Relaxed structures: Sc5N4

In Sc5N4, every Sc atom was replaced by Al, Y or Lu. Each began in the structure of Sc5N4, and the atoms and the lattice relaxed within its symmetry.

Sc5N4 (R-3m), relaxed in vdW-DF3-opt2 (Quantum ESPRESSO):
{"group": "R-3m", "cell": {"a": 3.194, "c": 39.067}, "sites": [["N", "6c", 0, 0, 0.101], ["N", "6c", 0, 0, 0.2998], ["Sc", "3a", 0, 0, 0], ["Sc", "6c", 0, 0, 0.2042], ["Sc", "6c", 0, 0, 0.3977]]}

Sc5N4 (R-3m), relaxed in r2SCAN+D3(BJ)-ATM (our DFT code):
{"group": "R-3m", "cell": {"a": 3.194, "c": 39.15}, "sites": [["N", "6c", 0, 0, 0.1008], ["N", "6c", 0, 0, 0.2999], ["Sc", "3a", 0, 0, 0], ["Sc", "6c", 0, 0, 0.2043], ["Sc", "6c", 0, 0, 0.3977]]}

Al5N4 (R-3m), relaxed in rVV10 (our DFT code):
{"group": "R-3m", "cell": {"a": 2.902, "c": 34.963}, "sites": [["Al", "3a", 0, 0, 0], ["Al", "6c", 0, 0, 0.1975], ["Al", "6c", 0, 0, 0.4008], ["N", "6c", 0, 0, 0.1011], ["N", "6c", 0, 0, 0.2996]]}

Al5N4 (R-3m), relaxed in r2SCAN+D3(BJ)-ATM (our DFT code):
{"group": "R-3m", "cell": {"a": 2.86, "c": 34.504}, "sites": [["Al", "3a", 0, 0, 0], ["Al", "6c", 0, 0, 0.1976], ["Al", "6c", 0, 0, 0.4007], ["N", "6c", 0, 0, 0.101], ["N", "6c", 0, 0, 0.2997]]}

Al5N4 (R-3m), relaxed in HSE06+D3(BJ) (our DFT code):
{"group": "R-3m", "cell": {"a": 2.835, "c": 34.204}, "sites": [["Al", "3a", 0, 0, 0], ["Al", "6c", 0, 0, 0.1976], ["Al", "6c", 0, 0, 0.4007], ["N", "6c", 0, 0, 0.1011], ["N", "6c", 0, 0, 0.2996]]}

Y5N4 (R-3m), relaxed in rVV10 (our DFT code):
{"group": "R-3m", "cell": {"a": 3.507, "c": 43.164}, "sites": [["N", "6c", 0, 0, 0.1008], ["N", "6c", 0, 0, 0.2999], ["Y", "3a", 0, 0, 0], ["Y", "6c", 0, 0, 0.2045], ["Y", "6c", 0, 0, 0.3975]]}

Y5N4 (R-3m), relaxed in vdW-DF3-opt2 (Quantum ESPRESSO):
{"group": "R-3m", "cell": {"a": 3.471, "c": 42.768}, "sites": [["N", "6c", 0, 0, 0.1006], ["N", "6c", 0, 0, 0.2999], ["Y", "3a", 0, 0, 0], ["Y", "6c", 0, 0, 0.2048], ["Y", "6c", 0, 0, 0.3973]]}

Y5N4 (R-3m), relaxed in r2SCAN+D3(BJ)-ATM (our DFT code):
{"group": "R-3m", "cell": {"a": 3.475, "c": 42.901}, "sites": [["N", "6c", 0, 0, 0.1004], ["N", "6c", 0, 0, 0.3], ["Y", "3a", 0, 0, 0], ["Y", "6c", 0, 0, 0.205], ["Y", "6c", 0, 0, 0.3972]]}

Y5N4 (R-3m), relaxed in HSE06+D3(BJ) (our DFT code):
{"group": "R-3m", "cell": {"a": 3.437, "c": 42.312}, "sites": [["N", "6c", 0, 0, 0.1008], ["N", "6c", 0, 0, 0.2998], ["Y", "3a", 0, 0, 0], ["Y", "6c", 0, 0, 0.2046], ["Y", "6c", 0, 0, 0.3973]]}

Lu5N4 (R-3m), relaxed in rVV10 (our DFT code):
{"group": "R-3m", "cell": {"a": 3.397, "c": 41.668}, "sites": [["Lu", "3a", 0, 0, 0], ["Lu", "6c", 0, 0, 0.2035], ["Lu", "6c", 0, 0, 0.3979], ["N", "6c", 0, 0, 0.1009], ["N", "6c", 0, 0, 0.2998]]}

Lu5N4 (R-3m), relaxed in r2SCAN+D3(BJ)-ATM (our DFT code):
{"group": "R-3m", "cell": {"a": 3.356, "c": 41.275}, "sites": [["Lu", "3a", 0, 0, 0], ["Lu", "6c", 0, 0, 0.204], ["Lu", "6c", 0, 0, 0.3977], ["N", "6c", 0, 0, 0.1006], ["N", "6c", 0, 0, 0.2999]]}

Lu5N4 (R-3m), relaxed in HSE06+D3(BJ) (our DFT code):
{"group": "R-3m", "cell": {"a": 3.343, "c": 41.039}, "sites": [["Lu", "3a", 0, 0, 0], ["Lu", "6c", 0, 0, 0.2039], ["Lu", "6c", 0, 0, 0.3977], ["N", "6c", 0, 0, 0.1009], ["N", "6c", 0, 0, 0.2998]]}

Lu5N4 (R-3m), held on the lattice of Sc5N4, relaxed in r2SCAN+D3(BJ) (our DFT code):
{"group": "R-3m", "cell": {"a": 3.19, "c": 39.076}, "sites": [["Lu", "3a", 0, 0, 0], ["Lu", "6c", 0, 0, 0.2011], ["Lu", "6c", 0, 0, 0.3994], ["N", "6c", 0, 0, 0.1021], ["N", "6c", 0, 0, 0.2994]]}

Lu5N4 (R-3m), held on the lattice of Sc5N4, relaxed in rVV10 (our DFT code):
{"group": "R-3m", "cell": {"a": 3.225, "c": 39.422}, "sites": [["Lu", "3a", 0, 0, 0], ["Lu", "6c", 0, 0, 0.2007], ["Lu", "6c", 0, 0, 0.3996], ["N", "6c", 0, 0, 0.1023], ["N", "6c", 0, 0, 0.2993]]}

Lu5N4 (R-3m), held on the lattice of Sc5N4, relaxed in r2SCAN+D3(BJ)-ATM (our DFT code):
{"group": "R-3m", "cell": {"a": 3.194, "c": 39.149}, "sites": [["Lu", "3a", 0, 0, 0], ["Lu", "6c", 0, 0, 0.2012], ["Lu", "6c", 0, 0, 0.3993], ["N", "6c", 0, 0, 0.102], ["N", "6c", 0, 0, 0.2994]]}

Lu5N4 (R-3m), held on the lattice of Sc5N4, relaxed in HSE06+D3(BJ) (our DFT code):
{"group": "R-3m", "cell": {"a": 3.159, "c": 38.621}, "sites": [["Lu", "3a", 0, 0, 0], ["Lu", "6c", 0, 0, 0.2007], ["Lu", "6c", 0, 0, 0.3995], ["N", "6c", 0, 0, 0.1026], ["N", "6c", 0, 0, 0.2992]]}
